Relaxed crystal structures

HfInPo (P4/nmm), relaxed in r2SCAN+rVV10:
{"group": "P4/nmm", "origin": 2, "cell": {"a": 3.667, "c": 13.414}, "sites": [["Hf", "2c", 0.25, 0.25, 0.0623], ["In", "2c", 0.25, 0.25, 0.567], ["Po", "2c", 0.25, 0.25, 0.8185]]}

HfInPo (P4/nmm), relaxed in r2SCAN+rVV10:
{"group": "P4/nmm", "origin": 2, "cell": {"a": 4.07, "c": 8.975}, "sites": [["In", "2a", 0.75, 0.25, 0], ["Hf", "2c", 0.25, 0.25, 0.2608], ["Po", "2c", 0.25, 0.25, 0.6222]]}

HfInPo (P-3m1), relaxed in r2SCAN+rVV10:
{"group": "P-3m1", "cell": {"a": 3.944, "c": 13.196}, "sites": [["In", "2d", "1/3", "2/3", 0.0658], ["Hf", "2d", "2/3", "1/3", 0.2112], ["Po", "2c", 0, 0, 0.3513]]}

HfInPo (P21/m), relaxed in r2SCAN+rVV10:
{"group": "P2_1/m", "cell": {"a": 6.522, "b": 4.107, "c": 35.94, "beta": 91.73}, "sites": [["Hf", "2e", 0.0067, 0.25, 0.0489], ["Hf", "2e", 0.0212, 0.25, 0.2442], ["Hf", "2e", 0.0979, 0.25, 0.3341], ["Hf", "2e", 0.1264, 0.25, 0.6106], ["Hf", "2e", 0.6177, 0.25, 0.5262], ["Hf", "2e", 0.9749, 0.25, 0.8542], ["In", "2e", 0.1258, 0.25, 0.5196], ["In", "2e", 0.1377, 0.25, 0.4281], ["In", "2e", 0.1821, 0.25, 0.6996], ["In", "2e", 0.6063, 0.25, 0.3476], ["In", "2e", 0.6403, 0.25, 0.4353], ["In", "2e", 0.6443, 0.25, 0.6173], ["Po", "2e", 0.2556, 0.25, 0.7894], ["Po", "2e", 0.272, 0.25, 0.9837], ["Po", "2e", 0.295, 0.25, 0.1814], ["Po", "2e", 0.683, 0.25, 0.7182], ["Po", "2e", 0.7118, 0.25, 0.9184], ["Po", "2e", 0.7422, 0.25, 0.1149]]}
